Relaxed structures: Fm-3m RbBr(100) on P41212 TeO2(100)

3 cells of RbBr(100) on 2 of TeO2(100), with [011] along [010]; the film is strained by +4.5% and −1.5% in the plane and −0.1% along its normal. The learned potential PET-MAD placed the film on the substrate, for up to three pairs of terminations. DFT then relaxed up to 6 Å on each side of the interface, with the rest of the substrate held and the rest of the film rigid, and the same atoms of each slab alone.

The interface (18 Br, 64 O, 18 Rb and 32 Te atoms), relaxed in r2SCAN+rVV10:
132
Lattice="4.7759 0 0 0 15.2001 0 0 0 51.84" pbc="T T F"
Te 4.676 7.51 6.752
Te 4.676 15.11 6.752
O 3.181 6.397 6.927
O 3.181 13.997 6.927
O 4.06 1.507 7.489
O 4.06 9.107 7.489
O 1.652 4.142 7.723
O 1.652 11.742 7.723
O 0.884 6.99 8.311
O 0.884 14.59 8.311
Te 2.242 5.553 8.708
Te 2.242 13.153 8.708
Te 2.477 2.028 8.961
Te 2.477 9.628 8.961
O 3.623 3.411 9.545
O 3.623 11.011 9.545
O 3.119 0.584 10.051
O 0.723 5.252 10.144
O 3.119 8.184 10.051
O 0.723 12.852 10.144
O 1.242 2.409 10.606
O 1.242 10.009 10.606
Te 0.116 3.823 11.211
Te 0.116 11.423 11.211
Te 4.643 0.014 11.372
Te 4.643 7.615 11.372
O 3.517 6.19 11.921
O 3.517 13.79 11.921
O 4.119 1.411 12.549
O 1.731 4.289 12.472
O 4.119 9.011 12.549
O 1.731 11.889 12.472
O 1.155 7.111 13.048
O 1.155 14.711 13.048
Te 2.279 5.7 13.595
Te 2.279 13.3 13.595
Te 2.497 1.9 13.813
Te 2.497 9.5 13.813
O 3.62 3.311 14.361
O 3.62 10.911 14.361
O 3.044 0.489 14.937
O 0.656 5.211 14.86
O 3.044 8.089 14.937
O 0.656 12.811 14.86
O 1.233 2.389 15.436
O 1.233 9.989 15.436
Te 0.109 3.8 15.983
Te 0.109 11.4 15.983
Te 4.667 0 16.201
Te 4.667 7.6 16.201
O 3.543 6.189 16.749
O 3.543 13.789 16.749
O 1.731 4.289 17.248
O 1.731 11.889 17.248
O 4.119 1.411 17.325
O 4.119 9.011 17.325
O 1.155 7.111 17.824
O 1.155 14.711 17.824
Te 2.279 5.7 18.371
Te 2.279 13.3 18.371
Te 2.497 1.9 18.589
Te 2.497 9.5 18.589
O 3.62 3.311 19.137
O 3.62 10.911 19.137
O 0.656 5.211 19.636
O 0.656 12.811 19.636
O 3.044 0.489 19.713
O 3.044 8.089 19.713
O 1.265 10.021 20.249
O 1.244 2.381 20.27
Te 0.151 3.822 20.807
Te 0.094 11.405 20.779
Te 4.698 7.645 20.938
Te 4.629 15.19 20.992
O 3.655 6.213 21.6
O 3.499 13.777 21.559
O 4.118 9.065 22.029
O 3.95 1.376 22.064
O 1.746 4.404 22.061
O 1.603 11.973 22.161
O 1.301 7.29 22.502
O 1.099 14.79 22.664
Te 2.302 5.849 23.171
Te 2.244 13.401 23.2
Te 2.551 9.416 23.399
Te 2.727 1.873 23.605
O 3.779 10.912 23.848
O 4.346 2.95 23.935
O 0.57 5.5 24.381
O 3.158 8.085 24.484
O 3.065 0.456 24.673
O 0.791 12.862 24.795
O 1.405 10.033 25.146
O 2.003 3.282 25.327
Te 0.267 3.972 25.413
Te 0.06 11.28 25.472
Rb 2.729 14.534 27.18
Rb 2.722 8.442 27.31
Br 0.322 1.532 27.943
Br 0.386 6.128 27.96
Br 1.522 11.566 28.047
Rb 2.734 3.776 28.278
Br 2.725 8.838 31.194
Rb 0.306 11.428 31.239
Br 2.726 13.982 31.269
Rb 0.334 1.211 31.38
Rb 0.334 6.391 31.392
Br 2.719 3.812 31.485
Br 0.327 1.273 34.755
Rb 2.715 3.807 34.755
Br 0.327 6.34 34.755
Rb 2.715 8.873 34.755
Br 0.327 11.407 34.755
Rb 2.715 13.94 34.755
Rb 0.327 1.273 38.181
Br 2.715 3.807 38.181
Rb 0.327 6.34 38.181
Br 2.715 8.873 38.181
Rb 0.327 11.407 38.181
Br 2.715 13.94 38.181
Br 0.321 1.273 41.609
Rb 2.727 3.816 41.616
Br 0.321 6.34 41.609
Rb 2.727 8.882 41.616
Br 0.321 11.406 41.609
Rb 2.727 13.949 41.616
Rb 0.327 1.274 45.024
Br 2.713 3.806 45.025
Rb 0.327 6.341 45.024
Br 2.713 8.873 45.025
Rb 0.327 11.407 45.024
Br 2.713 13.939 45.025

The strained slab of Fm-3m RbBr(100) alone (18 Br and 18 Rb atoms), relaxed in r2SCAN+rVV10:
36
Lattice="4.7759 0 0 0 15.2001 0 0 0 30.24" pbc="T T F"
Br 0.322 1.264 6.57
Rb 2.715 3.804 6.573
Br 0.319 6.346 6.571
Rb 2.711 8.872 6.58
Br 0.328 11.403 6.557
Rb 2.713 13.927 6.576
Rb 0.319 1.265 9.969
Br 2.704 3.801 9.979
Rb 0.319 6.332 9.972
Br 2.705 8.87 9.987
Rb 0.321 11.398 9.976
Br 2.706 13.931 9.987
Br 0.309 1.26 13.413
Rb 2.697 3.793 13.413
Br 0.309 6.327 13.413
Rb 2.697 8.86 13.413
Br 0.309 11.393 13.413
Rb 2.697 13.927 13.413
Rb 0.309 1.26 16.839
Br 2.697 3.793 16.839
Rb 0.309 6.327 16.839
Br 2.697 8.86 16.839
Rb 0.309 11.393 16.839
Br 2.697 13.927 16.839
Br 0.303 1.259 20.267
Rb 2.708 3.802 20.274
Br 0.303 6.326 20.267
Rb 2.708 8.869 20.274
Br 0.303 11.393 20.267
Rb 2.708 13.935 20.274
Rb 0.309 1.26 23.682
Br 2.695 3.792 23.683
Rb 0.309 6.327 23.682
Br 2.695 8.859 23.683
Rb 0.309 11.394 23.682
Br 2.695 13.926 23.683
